Relaxed crystal structures

Ti2InN (P63/mmc), relaxed in LDA:
{"group": "P6_3/mmc", "cell": {"a": 3.026, "c": 13.741}, "sites": [["Ti", "4f", "1/3", "2/3", 0.5795], ["In", "2c", "1/3", "2/3", 0.25], ["N", "2a", 0, 0, 0]]}
